Relaxed structures from a DFT study of one Xe atom in organosilicate glass (SiCOH) with CH2 as a quarter of its bridges (modelled as Si32C16O48H32)

They can include metastable forms, forms that only their symmetry keeps from distorting, and reference structures, such as a clean host or a free molecule. Many lattices were held, and may come from another functional. Learned potentials proposed many of the starting structures, and made any amorphous part.

A cell of the film with one added Xe (16 C, 32 H, 48 O, 32 Si and 1 Xe atoms), relaxed in r2SCAN+rVV10:
129
Lattice="12.4767 0.0585 -0.1955 0.0595 11.8126 0.023 -0.1961 0.0232 11.8297" pbc="T T T"
Si 1.952 10.872 0.038
H 2.413 3.845 0.154
C 2.394 2.779 0.411
H 7.652 8.472 0.43
C 10.285 0.143 0.467
H 1.333 2.522 0.552
Si 6.689 6.221 0.623
O 0.499 11.208 0.61
H 9.431 11.369 0.652
H 10.044 1.169 0.768
H 8.885 7.28 0.83
H 7.363 3.855 0.882
H 2.44 5.86 1.003
O 5.164 6.706 1.068
C 7.861 7.603 1.071
O 5.303 11.751 1.209
O 2.94 10.634 1.296
Si 11.748 11.263 1.47
C 7.144 4.677 1.576
O 11.448 9.706 1.912
O 4.771 3.158 1.994
H 11.935 5.056 1.997
C 2.506 6.214 2.038
Si 3.233 2.635 2.058
H 1.944 7.158 2.076
H 8.058 4.86 2.157
Si 4.006 11.489 2.154
Si 4.278 6.594 2.444
O 3.273 1.083 2.576
Si 5.846 4.127 2.751
Si 7.852 8.196 2.821
C 12.168 0.461 2.93
H 11.613 1.409 2.907
H 0.754 0.665 3.024
C 12.326 4.952 3.018
Xe 7.947 0.362 3.145
O 2.36 3.521 3.104
O 6.626 9.237 3.076
Si 1.726 5.035 3.244
O 9.268 8.9 3.169
H 12.093 3.923 3.338
O 4.985 5.4 3.321
O 4.331 7.966 3.321
Si 10.87 9.054 3.284
O 4.431 10.631 3.439
O 11.576 7.623 3.551
Si 5.181 9.245 3.813
O 7.611 7.017 3.925
O 6.555 3.345 3.975
H 9.494 2.657 4.158
Si 11.45 6.114 4.181
O 9.843 5.774 4.314
O 11.205 10.067 4.492
Si 11.974 11.506 4.627
O 2.146 5.61 4.709
Si 8.523 6.344 5.093
C 9.246 2.906 5.196
Si 7.449 3.41 5.333
H 9.829 3.804 5.42
O 5.303 9.243 5.432
H 1.511 10.198 5.444
H 1.746 0.127 5.55
O 10.966 0.682 5.471
C 1.067 11.15 5.763
C 12.175 5.989 5.891
C 7.462 5.126 5.975
H 6.449 5.548 5.979
Si 1.507 5.504 6.205
O 9.056 7.404 6.215
Si 9.881 1.552 6.275
O 6.21 11.6 6.289
O 6.679 2.394 6.364
H 1.375 3.026 6.403
H 12.013 6.968 6.363
H 11.575 5.272 6.471
H 2.992 3.676 6.637
Si 6.05 10.024 6.631
O 8.621 0.623 6.733
O 7.526 9.401 6.827
C 1.933 3.827 6.907
Si 7.045 0.948 6.96
H 7.808 5.086 7.017
O 2.252 6.631 7.118
H 4.99 6.944 7.219
Si 8.456 8.247 7.468
Si 0.646 11.124 7.544
O 10.622 2.158 7.604
O 11.652 10.477 7.552
H 5.066 5.326 7.9
O 0.483 0.855 8.033
O 5.212 9.862 8.018
C 4.875 6.378 8.158
O 9.693 8.855 8.29
O 7.567 7.303 8.448
Si 3.07 6.584 8.537
H -0.057 7.456 8.523
O 1.691 10.279 8.461
O 6.742 0.981 8.556
Si 11.908 1.912 8.565
Si 1.744 3.676 8.74
Si 11.093 9.513 8.744
O 0.168 3.275 9.042
O 2.838 8.034 9.239
Si 6.209 6.948 9.32
C -0.079 8.205 9.325
O 2.645 2.469 9.384
Si 1.582 9.02 9.491
C 2.26 5.264 9.584
Si 5.735 9.84 9.561
O 7.276 10.409 9.581
Si 7.504 0.191 9.747
O 9.05 0.537 9.706
O 11.48 1.259 9.99
H 1.368 5.743 10.014
H 12.157 7.742 10.064
O 5.746 8.327 10.088
O 10.879 10.441 10.065
H 2.922 5.034 10.429
Si 10.414 0.137 10.496
H 7.592 5.335 10.517
H 5.913 4.857 10.55
O 4.901 10.809 10.56
C 6.574 5.731 10.653
Si 2.843 1.794 10.838
O 2.161 0.323 10.92
O 4.446 1.584 11.017
O 1.725 9.544 11.014
O 6.849 0.604 11.18
Si 5.284 0.283 11.455

A cell of the film with one added Xe (16 C, 32 H, 48 O, 32 Si and 1 Xe atoms), relaxed in r2SCAN+rVV10:
129
Lattice="12.4767 0.0585 -0.1955 0.0595 11.8126 0.023 -0.1961 0.0232 11.8297" pbc="T T T"
Xe 8.764 9.15 -0.115
Si 1.926 10.923 0.061
H 3.282 3.937 0.337
H 5.72 3.7 0.431
C 10.353 0.449 0.469
C 2.736 3.004 0.539
H 1.671 3.284 0.557
H 9.328 0.167 0.73
H 10.451 1.516 0.712
Si 6.58 5.986 0.726
O 0.498 11.204 0.707
H 2.299 5.818 0.953
O 5.119 6.73 1.026
O 5.126 0.114 1.076
H 7.353 3.688 1.085
C 6.381 4.192 1.156
O 2.979 10.507 1.219
H 8.852 6.752 1.261
Si 11.695 11.363 1.49
C 7.952 6.595 1.863
O 11.26 9.833 1.918
C 2.405 6.16 1.988
H 11.822 5.136 2.074
H 1.811 7.085 2.059
Si 3.964 11.453 2.07
Si 3.142 2.521 2.298
Si 4.174 6.605 2.37
O 3.001 0.911 2.537
H 8.183 5.71 2.475
O 4.641 2.807 2.838
Si 5.684 4.046 2.837
C 12.12 0.52 2.963
H 0.694 0.75 3.037
H 11.541 1.451 2.995
O 6.621 8.995 3.014
C 12.245 5.009 3.079
Si 7.843 7.927 3.149
O 2.104 3.417 3.172
Si 1.64 5.002 3.244
O 4.863 5.4 3.237
O 4.214 7.973 3.256
O 9.217 8.791 3.254
Si 10.803 9.089 3.291
O 4.554 10.622 3.3
H 11.984 3.992 3.407
O 11.6 7.692 3.501
Si 5.174 9.189 3.726
O 6.849 3.849 3.921
H 9.131 2.113 4.022
Si 11.487 6.232 4.246
O 9.896 5.899 4.513
O 11.173 10.092 4.502
O 7.581 7.145 4.563
Si 11.984 11.509 4.627
H 9.959 3.529 4.673
O 2.177 5.61 4.657
C 9.249 2.736 4.923
Si 7.604 3.481 5.301
O 5.287 9.26 5.34
H 1.751 0.179 5.473
O 11.028 0.678 5.523
Si 8.673 6.375 5.487
H 1.557 10.239 5.513
C 1.089 11.203 5.745
C 12.313 6.205 5.914
O 6.67 2.373 6.073
Si 9.885 1.57 6.19
Si 1.611 5.588 6.184
C 7.845 4.978 6.341
H 12.285 7.244 6.272
O 6.184 11.609 6.274
H 1.441 3.11 6.407
O 8.61 0.649 6.627
H 11.683 5.629 6.605
O 9.277 7.443 6.561
Si 6.029 10.018 6.554
H 3.049 3.76 6.713
H 6.877 5.353 6.697
O 7.52 9.411 6.728
Si 7.035 1 6.831
C 1.978 3.914 6.926
O 2.457 6.682 7.045
H 8.429 4.692 7.227
H 5.109 6.766 7.349
O 10.542 2.281 7.508
O 11.646 10.603 7.512
Si 0.63 11.272 7.516
Si 8.478 8.425 7.58
O 5.123 9.815 7.9
O 0.425 1.002 8.005
H 5.073 5.282 8.283
H 12.312 7.669 8.267
O 6.79 1.215 8.431
C 4.921 6.369 8.361
O 9.601 9.205 8.425
O 1.681 10.437 8.436
Si 11.83 2.084 8.483
O 7.54 7.522 8.534
Si 3.095 6.681 8.555
Si 1.658 3.825 8.744
Si 11.094 9.718 8.76
O 0.053 3.472 8.905
C 12.353 8.405 9.079
O 2.812 8.163 9.167
O 7.121 10.59 9.318
Si 6.24 7.109 9.449
Si 1.553 9.146 9.421
Si 5.618 9.948 9.445
O 2.447 2.617 9.508
Si 7.45 0.323 9.616
C 2.124 5.435 9.563
O 9.018 0.555 9.673
H 1.195 5.957 9.837
O 11.391 1.512 9.937
H 12.14 7.88 10.019
O 5.67 8.493 10.117
O 11.044 10.689 10.068
H 6.677 4.958 10.427
O 4.797 10.94 10.433
Si 10.408 0.333 10.482
H 2.647 5.239 10.507
H 7.968 6.092 10.734
O 4.445 1.711 10.847
C 6.874 5.989 10.756
Si 2.838 1.938 10.914
O 1.667 9.673 10.936
O 2.125 0.491 11.103
O 6.794 0.671 11.066
Si 5.22 0.39 11.337

A cell of the film with one added Xe (16 C, 32 H, 48 O, 32 Si and 1 Xe atoms), relaxed in r2SCAN+rVV10:
129
Lattice="12.0024 0.1335 0.069 0.1336 11.9619 -0.0575 0.0689 -0.0571 11.9627" pbc="T T T"
H 1.142 5.516 0.096
Si 3.199 9.628 0.078
H 7.185 0.173 0.15
C 4.738 8.623 0.345
H 4.377 7.58 0.383
O 10.422 10.012 0.442
O 5.252 2.771 0.623
C 8.253 11.796 0.555
H 8.772 0.716 0.702
Xe 1.447 1.611 1.543
O 6.351 5.019 1.463
Si 10.422 6.494 1.522
O 7.123 7.539 1.46
O 2.357 9.796 1.467
H 9.103 4.463 1.728
Si 5.944 8.656 1.747
Si 5.699 3.602 1.917
O 11.89 5.997 2.026
Si 10.455 9.581 1.994
O 10.233 7.989 2.122
O 6.646 10.085 2.061
C 9.081 5.449 2.209
Si 7.358 6.087 2.178
Si 7.906 11.114 2.23
O 11.889 10.011 2.583
O 6.803 2.739 2.708
Si 1.412 9.379 2.723
O 2.31 5.356 2.797
O 9.234 10.322 2.768
O 4.432 3.84 2.876
O 1.395 7.785 2.992
Si 0.971 6.222 3.118
O 5.163 8.169 3.103
H 9.297 5.294 3.276
O 7.427 0.274 3.4
O 6.869 6.265 3.739
H 4.214 11.793 3.687
Si 3.473 4.769 3.779
Si 7.171 1.785 3.964
O 1.941 10.144 4.034
H 9.179 3.117 4.058
Si 5.537 7.053 4.229
H 5.29 10.511 4.201
O 4.319 6.013 4.407
H 11.457 5.096 4.532
C 4.534 11.215 4.567
H 2.237 2.931 4.737
C 0.242 5.677 4.747
C 8.624 2.534 4.804
O 5.891 1.661 4.968
H 9.3 1.714 5.093
C 2.687 3.847 5.148
Si 3.053 10.297 5.185
H 11.742 6.647 5.321
O 5.841 7.772 5.65
O 3.443 8.811 5.724
Si 5.167 0.465 5.784
H 3.431 3.526 5.888
Si 1.346 4.819 5.98
H 9.635 5.634 6.015
H 7.9 5.89 6.173
Si 8.493 3.475 6.44
O 2.387 11.114 6.429
C 8.746 5.316 6.575
Si 4.685 8.325 6.649
O 3.998 1.122 6.724
O 6.385 11.743 6.749
O 1.974 5.987 6.911
H 11.062 0.281 7.002
O 0.504 3.805 6.955
H 6.103 3.604 7.141
O 9.79 2.878 7.252
H 9.505 11.863 7.279
Si 2.708 0.401 7.409
O 1.467 1.412 7.436
H 6.771 1.984 7.376
C 6.995 3.052 7.465
O 5.169 9.567 7.547
O 4.216 7.14 7.622
C 10.324 0.191 7.811
O 7.729 9.907 8.043
Si 6.305 10.648 7.957
Si 0.864 2.741 8.126
Si 2.726 6.747 8.105
H 11.336 6.234 8.233
Si 8.95 5.856 8.374
O 8.397 7.39 8.434
H 1.2 10.573 8.447
Si 10.094 1.905 8.515
O 1.882 8.066 8.492
O 10.195 9.361 8.534
O 3.211 11.839 8.835
H 10.931 4.682 8.907
Si 8.676 8.902 8.904
C 10.708 5.753 9.002
Si 10.847 10.814 8.963
O 11.559 2.455 9.057
O 1.992 3.35 9.101
Si 7.399 3.4 9.234
O 7.993 4.926 9.334
C 0.6 10.377 9.341
O 2.911 5.815 9.395
C 5.92 11.392 9.604
H 6.422 0.323 9.754
C 8.743 2.208 9.789
Si 1.192 8.701 9.831
H 8.312 1.241 10.069
O 6.04 3.291 10.144
H 0.899 11.127 10.085
Si 4.215 11.909 10.113
Si 2.341 4.521 10.178
O 10.016 11.346 10.282
O 12.065 7.805 10.437
H 6.301 10.691 10.355
O 4.136 1.486 10.642
Si 11.495 6.285 10.607
H 9.212 2.592 10.707
C 8.386 9.075 10.728
H 7.315 9.044 10.941
O 2.331 8.77 10.994
Si 4.784 2.894 11.073
O 3.598 3.994 11.068
C 0.849 4.989 11.135
H 8.798 8.174 11.204
H 5.362 8.609 11.358
O 3.64 11.011 11.351
H 0.35 4.064 11.465
Si 9.275 10.531 11.472
O 10.429 6.373 11.864

A cell of the film with one added Xe (16 C, 32 H, 48 O, 32 Si and 1 Xe atoms), relaxed in r2SCAN+rVV10:
129
Lattice="12.0024 0.1335 0.069 0.1336 11.9619 -0.0575 0.0689 -0.0571 11.9627" pbc="T T T"
H 1.135 5.499 0.097
Si 3.202 9.635 0.081
H 7.196 0.178 0.158
H 4.371 7.587 0.395
C 4.739 8.628 0.35
O 10.426 10.008 0.444
O 5.248 2.767 0.622
C 8.264 11.799 0.562
H 8.784 0.717 0.709
O 6.348 5.014 1.461
Si 10.42 6.49 1.519
O 7.121 7.536 1.459
O 2.361 9.811 1.47
H 9.1 4.459 1.721
Si 5.948 8.657 1.75
Si 5.698 3.597 1.915
O 11.887 5.991 2.023
Si 10.458 9.575 1.996
O 10.233 7.985 2.122
O 6.656 10.084 2.065
Xe 11.9 1.93 2.226
C 9.079 5.444 2.203
Si 7.355 6.083 2.175
Si 7.914 11.114 2.235
O 11.893 10.004 2.585
O 6.803 2.734 2.705
Si 1.417 9.375 2.72
O 2.308 5.344 2.791
O 9.242 10.32 2.773
O 4.432 3.832 2.877
O 1.406 7.777 2.97
Si 0.972 6.217 3.11
O 5.167 8.17 3.106
H 9.295 5.287 3.269
O 7.436 0.273 3.406
O 6.867 6.259 3.737
H 4.204 11.794 3.689
Si 3.472 4.764 3.775
Si 7.173 1.784 3.965
O 1.94 10.128 4.04
H 9.17 3.131 4.059
Si 5.537 7.049 4.228
H 5.286 10.513 4.191
O 4.316 6.012 4.4
H 11.445 5.121 4.54
C 4.532 11.213 4.565
H 2.226 2.934 4.734
C 0.246 5.689 4.746
C 8.622 2.541 4.804
O 5.892 1.658 4.966
H 9.305 1.726 5.087
C 2.683 3.846 5.145
Si 3.055 10.29 5.187
H 11.765 6.67 5.32
O 5.844 7.762 5.652
O 3.45 8.807 5.73
Si 5.167 0.462 5.781
H 3.426 3.519 5.885
Si 1.345 4.822 5.978
H 9.636 5.633 6.016
H 7.902 5.892 6.172
Si 8.492 3.477 6.443
O 2.388 11.11 6.428
C 8.746 5.318 6.577
O 3.998 1.12 6.721
Si 4.692 8.318 6.653
O 6.383 11.738 6.746
O 0.501 3.804 6.948
O 1.974 5.985 6.915
H 11.065 0.282 7.006
H 6.103 3.607 7.146
O 9.789 2.877 7.251
H 9.508 11.863 7.282
Si 2.708 0.4 7.406
O 1.467 1.412 7.431
H 6.769 1.986 7.38
C 6.995 3.054 7.469
O 4.22 7.133 7.624
O 5.181 9.556 7.553
C 10.327 0.192 7.814
O 7.738 9.914 8.045
Si 6.31 10.647 7.957
Si 0.865 2.742 8.119
Si 2.728 6.746 8.107
H 11.335 6.246 8.232
Si 8.95 5.86 8.374
O 8.398 7.394 8.435
H 1.204 10.57 8.448
Si 10.095 1.906 8.517
O 1.889 8.069 8.495
O 10.2 9.36 8.539
O 3.212 11.838 8.832
H 10.935 4.688 8.895
Si 8.68 8.905 8.906
C 10.709 5.757 8.998
Si 10.851 10.815 8.967
O 11.562 2.458 9.055
O 1.995 3.354 9.09
Si 7.401 3.403 9.237
O 7.995 4.929 9.335
C 0.605 10.376 9.344
O 2.909 5.817 9.399
C 5.922 11.393 9.602
H 6.425 0.324 9.751
C 8.746 2.212 9.793
Si 1.197 8.7 9.835
H 8.317 1.246 10.078
O 6.042 3.296 10.148
H 0.906 11.126 10.086
Si 4.218 11.91 10.109
Si 2.341 4.519 10.175
O 10.022 11.347 10.286
O 12.074 7.799 10.438
H 6.303 10.693 10.355
O 4.138 1.488 10.633
Si 11.497 6.282 10.605
H 9.217 2.6 10.709
C 8.388 9.078 10.73
H 7.316 9.05 10.941
O 2.332 8.773 11.001
Si 4.784 2.894 11.072
O 3.596 3.991 11.066
C 0.845 4.978 11.131
H 8.797 8.176 11.206
O 3.642 11.016 11.349
H 5.36 8.604 11.362
H 0.345 4.051 11.453
Si 9.28 10.532 11.475
O 10.43 6.372 11.861

A cell of the film with one added Xe (16 C, 32 H, 48 O, 32 Si and 1 Xe atoms), relaxed in r2SCAN+rVV10:
129
Lattice="12.0024 0.1335 0.069 0.1336 11.9619 -0.0575 0.0689 -0.0571 11.9627" pbc="T T T"
H 7.213 0.197 0.149
H 1.144 5.529 0.092
Si 3.195 9.635 0.083
C 4.732 8.626 0.347
H 4.367 7.584 0.389
O 10.424 10 0.448
O 5.253 2.762 0.625
C 8.271 11.802 0.559
H 8.804 0.71 0.716
Xe 0.419 1.233 0.783
O 6.345 5.015 1.456
Si 10.419 6.492 1.521
O 7.119 7.537 1.454
O 2.356 9.81 1.474
H 9.099 4.46 1.708
Si 5.944 8.657 1.744
Si 5.697 3.598 1.916
O 11.884 5.989 2.029
Si 10.454 9.574 2.002
O 10.231 7.983 2.133
O 6.651 10.086 2.053
C 9.076 5.443 2.196
Si 7.353 6.084 2.169
Si 7.909 11.115 2.229
O 11.888 10.005 2.593
O 6.802 2.741 2.712
Si 1.412 9.377 2.725
O 2.306 5.349 2.793
O 9.234 10.321 2.772
O 4.429 3.836 2.874
O 1.4 7.78 2.975
Si 0.969 6.22 3.115
O 5.166 8.171 3.103
H 9.291 5.28 3.262
O 7.426 0.275 3.399
O 6.867 6.261 3.731
H 4.202 11.795 3.693
Si 3.471 4.767 3.774
Si 7.17 1.784 3.966
O 1.939 10.13 4.043
H 9.178 3.116 4.063
Si 5.538 7.05 4.225
H 5.286 10.514 4.191
O 4.316 6.013 4.4
H 11.441 5.128 4.55
C 4.531 11.213 4.568
H 2.21 2.941 4.712
C 8.621 2.533 4.809
C 0.245 5.692 4.754
O 5.889 1.658 4.968
H 9.296 1.714 5.098
C 2.676 3.843 5.138
Si 3.055 10.289 5.19
H 11.768 6.675 5.329
O 5.847 7.766 5.646
O 3.45 8.805 5.73
Si 5.165 0.462 5.785
H 3.415 3.497 5.873
Si 1.347 4.822 5.981
H 9.63 5.636 6.016
H 7.895 5.89 6.175
Si 8.49 3.476 6.444
O 2.389 11.109 6.432
C 8.741 5.317 6.578
O 3.996 1.12 6.725
Si 4.694 8.317 6.65
O 6.382 11.741 6.75
O 1.986 5.984 6.911
H 11.049 0.283 7
O 0.507 3.809 6.96
H 6.1 3.604 7.148
O 9.787 2.881 7.256
H 9.495 11.864 7.288
Si 2.706 0.4 7.41
O 1.465 1.412 7.434
H 6.768 1.984 7.383
C 6.992 3.052 7.471
O 4.23 7.131 7.623
O 5.179 9.557 7.55
C 10.317 0.193 7.813
O 7.735 9.915 8.045
Si 6.307 10.647 7.958
Si 0.864 2.74 8.127
Si 2.74 6.738 8.107
H 11.331 6.246 8.231
Si 8.947 5.859 8.376
O 8.393 7.393 8.436
H 1.191 10.542 8.397
Si 10.091 1.906 8.519
O 1.9 8.058 8.499
O 10.196 9.36 8.534
O 3.208 11.84 8.837
H 10.933 4.691 8.901
Si 8.677 8.905 8.905
C 10.706 5.76 9
Si 10.851 10.813 8.96
O 11.558 2.454 9.058
O 1.991 3.343 9.108
Si 7.397 3.403 9.24
O 7.993 4.928 9.338
C 0.61 10.373 9.31
O 2.926 5.801 9.392
C 5.917 11.388 9.605
H 6.424 0.315 9.761
C 8.743 2.211 9.796
Si 1.197 8.704 9.826
H 0.931 11.137 10.028
H 8.314 1.245 10.082
O 6.038 3.299 10.149
Si 4.214 11.91 10.113
Si 2.343 4.518 10.181
O 10.037 11.342 10.289
O 12.064 7.814 10.428
H 6.293 10.682 10.355
O 4.138 1.487 10.637
Si 11.496 6.294 10.603
H 9.215 2.599 10.712
C 8.389 9.081 10.728
H 7.318 9.053 10.944
O 2.322 8.78 11.002
Si 4.783 2.893 11.077
O 3.592 3.988 11.08
C 0.85 5.001 11.131
H 8.798 8.178 11.204
H 5.353 8.607 11.359
O 3.638 11.016 11.354
H 0.347 4.08 11.464
Si 9.285 10.531 11.475
O 10.433 6.383 11.863

A cell of the film with one added Xe (16 C, 32 H, 48 O, 32 Si and 1 Xe atoms), relaxed in r2SCAN+rVV10:
129
Lattice="12.0024 0.1335 0.069 0.1336 11.9619 -0.0575 0.0689 -0.0571 11.9627" pbc="T T T"
H 7.142 0.205 0.119
H 1.11 5.434 0.097
Si 3.212 9.609 0.082
C 4.754 8.61 0.348
H 4.393 7.567 0.402
O 10.464 10.133 0.375
C 8.216 11.853 0.528
O 5.251 2.791 0.622
H 8.714 0.786 0.676
O 6.398 5.016 1.463
Si 10.422 6.513 1.481
O 7.135 7.546 1.483
O 2.389 9.776 1.482
Si 5.957 8.664 1.753
Si 5.713 3.614 1.914
H 9.149 4.48 1.865
Si 10.482 9.632 1.906
O 11.897 6.05 1.995
O 10.229 8.045 1.961
O 6.657 10.099 2.049
Si 7.373 6.097 2.201
Si 7.902 11.147 2.196
C 9.109 5.501 2.265
O 11.91 10.016 2.536
O 6.794 2.728 2.707
Si 1.422 9.377 2.725
O 9.26 10.375 2.675
O 2.309 5.359 2.78
O 4.451 3.877 2.872
O 1.395 7.79 3.03
Si 0.969 6.225 3.108
O 5.179 8.194 3.117
H 9.344 5.44 3.338
O 7.44 0.274 3.403
H 4.208 11.802 3.695
Si 3.475 4.79 3.769
O 6.853 6.261 3.753
Si 7.173 1.783 3.965
H 9.139 3.171 4.044
O 1.929 10.155 4.038
Si 5.533 7.068 4.24
H 5.279 10.507 4.185
O 4.298 6.048 4.401
H 11.495 5.004 4.472
C 4.531 11.212 4.566
H 2.263 2.936 4.737
C 0.236 5.623 4.713
C 8.622 2.555 4.79
O 5.9 1.647 4.975
H 9.329 1.753 5.051
C 2.706 3.858 5.143
Si 3.049 10.295 5.185
H 11.681 6.557 5.283
Xe 9.67 8.716 5.389
O 5.838 7.77 5.67
O 3.442 8.809 5.718
Si 5.179 0.446 5.788
H 3.46 3.547 5.877
Si 1.347 4.815 5.965
H 9.631 5.614 6.038
H 7.896 5.878 6.177
Si 8.49 3.465 6.441
O 2.394 11.099 6.44
C 8.736 5.306 6.594
O 4.017 1.099 6.741
Si 4.672 8.323 6.658
O 6.402 11.711 6.741
O 0.514 3.801 6.948
O 1.94 6.013 6.884
H 11.099 0.249 6.986
H 6.104 3.589 7.142
O 9.794 2.855 7.231
H 9.536 11.837 7.242
Si 2.713 0.392 7.411
O 1.473 1.405 7.405
H 6.77 1.967 7.376
C 6.996 3.035 7.464
O 4.183 7.146 7.629
O 5.163 9.559 7.561
C 10.35 0.163 7.784
Si 6.304 10.637 7.967
Si 0.872 2.726 8.108
Si 2.686 6.754 8.094
O 7.722 9.889 8.088
H 11.304 6.313 8.215
Si 8.942 5.846 8.392
Si 10.103 1.88 8.492
O 8.377 7.374 8.504
O 1.841 8.069 8.502
O 10.186 9.335 8.613
H 1.219 10.617 8.574
H 10.972 4.708 8.803
O 3.191 11.847 8.849
O 11.565 2.438 9.037
C 10.716 5.762 8.969
Si 8.659 8.888 8.967
Si 10.836 10.807 8.974
O 2.007 3.32 9.085
Si 7.406 3.376 9.232
O 8.003 4.899 9.349
O 2.864 5.806 9.372
C 0.574 10.368 9.421
C 5.909 11.406 9.599
H 6.399 0.347 9.731
C 8.749 2.179 9.765
Si 1.175 8.68 9.866
H 8.312 1.212 10.028
O 6.047 3.256 10.138
Si 4.204 11.907 10.121
Si 2.336 4.498 10.16
H 0.824 11.083 10.215
O 9.95 11.397 10.23
H 6.305 10.723 10.359
O 12.073 7.762 10.483
Si 11.493 6.238 10.594
O 4.123 1.478 10.669
H 9.22 2.544 10.69
C 8.371 9.102 10.783
O 3.611 4 11.04
O 2.337 8.746 11.007
H 7.3 9.079 11.003
Si 4.785 2.888 11.071
C 0.835 4.927 11.119
H 8.789 8.218 11.284
H 0.335 3.991 11.413
H 5.375 8.583 11.361
O 3.641 10.992 11.351
Si 9.256 10.596 11.454
O 10.404 6.289 11.832

A cell of the film with one added Xe (16 C, 32 H, 48 O, 32 Si and 1 Xe atoms), relaxed in r2SCAN+rVV10:
129
Lattice="12.0024 0.1335 0.069 0.1336 11.9619 -0.0575 0.0689 -0.0571 11.9627" pbc="T T T"
H 1.1 5.5 0.123
Si 3.183 9.662 0.093
H 7.161 0.192 0.173
H 4.354 7.614 0.409
C 4.721 8.656 0.367
O 10.413 10.052 0.462
O 5.221 2.795 0.639
C 8.233 11.825 0.577
H 8.744 0.75 0.721
O 6.344 5.035 1.463
Si 10.401 6.521 1.536
O 7.101 7.563 1.481
O 2.336 9.843 1.478
H 9.089 4.486 1.758
Si 5.927 8.685 1.769
Si 5.683 3.626 1.927
O 11.87 6.027 2.04
Si 10.441 9.608 2.012
Xe 11.881 1.86 2.133
O 10.211 8.018 2.13
O 6.635 10.112 2.087
C 9.063 5.476 2.229
Si 7.336 6.108 2.192
Si 7.894 11.142 2.253
O 11.875 10.029 2.607
O 6.783 2.756 2.716
Si 1.402 9.405 2.734
O 2.287 5.371 2.804
O 9.223 10.351 2.788
O 4.424 3.877 2.894
O 1.397 7.809 2.985
Si 0.957 6.251 3.125
O 5.146 8.2 3.126
H 9.28 5.331 3.297
O 7.421 0.301 3.426
H 4.197 11.821 3.701
Si 3.453 4.796 3.791
O 6.835 6.276 3.751
Si 7.157 1.814 3.98
H 9.14 3.179 4.07
O 1.929 10.162 4.05
Si 5.513 7.076 4.247
H 5.276 10.541 4.209
O 4.284 6.048 4.424
H 11.423 5.17 4.559
C 4.521 11.242 4.58
H 2.201 2.965 4.74
C 8.604 2.579 4.816
C 0.23 5.73 4.764
O 5.877 1.69 4.983
H 9.297 1.77 5.09
C 2.661 3.874 5.156
Si 3.042 10.322 5.2
H 11.759 6.716 5.339
O 5.825 7.787 5.671
O 3.434 8.839 5.745
Si 5.153 0.491 5.797
H 3.4 3.54 5.896
Si 1.325 4.852 5.992
H 9.606 5.671 6.034
H 7.871 5.917 6.199
O 2.374 11.142 6.44
Si 8.472 3.506 6.46
C 8.721 5.347 6.598
O 3.984 1.15 6.737
Si 4.673 8.348 6.671
O 6.37 11.767 6.761
O 1.959 6.007 6.933
H 11.05 0.308 7.023
O 0.478 3.833 6.959
H 6.084 3.634 7.164
O 9.769 2.903 7.266
H 9.493 11.889 7.295
Si 2.692 0.431 7.419
O 1.452 1.444 7.443
H 6.75 2.014 7.397
C 6.976 3.082 7.487
O 4.197 7.168 7.645
O 5.165 9.586 7.57
C 10.31 0.218 7.83
Si 6.294 10.677 7.973
Si 0.846 2.773 8.131
Si 2.704 6.776 8.124
O 7.721 9.943 8.066
H 11.31 6.28 8.249
Si 8.928 5.887 8.396
Si 10.077 1.933 8.531
O 8.376 7.422 8.459
O 1.856 8.095 8.506
H 1.187 10.603 8.477
O 10.182 9.387 8.56
O 3.193 11.867 8.845
H 10.917 4.719 8.907
Si 8.661 8.932 8.928
C 10.689 5.787 9.015
Si 10.831 10.843 8.986
O 11.545 2.486 9.067
O 1.977 3.389 9.099
Si 7.382 3.429 9.256
O 7.973 4.956 9.358
O 2.884 5.855 9.422
C 0.583 10.405 9.368
C 5.904 11.427 9.616
H 6.404 0.36 9.763
C 8.731 2.241 9.809
Si 1.175 8.726 9.852
H 8.303 1.275 10.099
H 0.88 11.151 10.115
Si 4.198 11.939 10.123
O 6.023 3.318 10.165
Si 2.319 4.55 10.19
O 9.998 11.379 10.301
H 6.286 10.729 10.37
O 12.055 7.825 10.464
O 4.113 1.517 10.649
Si 11.476 6.307 10.624
H 9.205 2.632 10.722
C 8.371 9.108 10.752
O 2.319 8.797 11.01
H 7.299 9.082 10.966
Si 4.761 2.921 11.087
O 3.576 4.021 11.078
C 0.819 4.996 11.146
H 8.779 8.205 11.23
H 0.315 4.064 11.447
H 5.344 8.634 11.381
O 3.625 11.042 11.361
Si 9.261 10.564 11.493
O 10.407 6.394 11.879
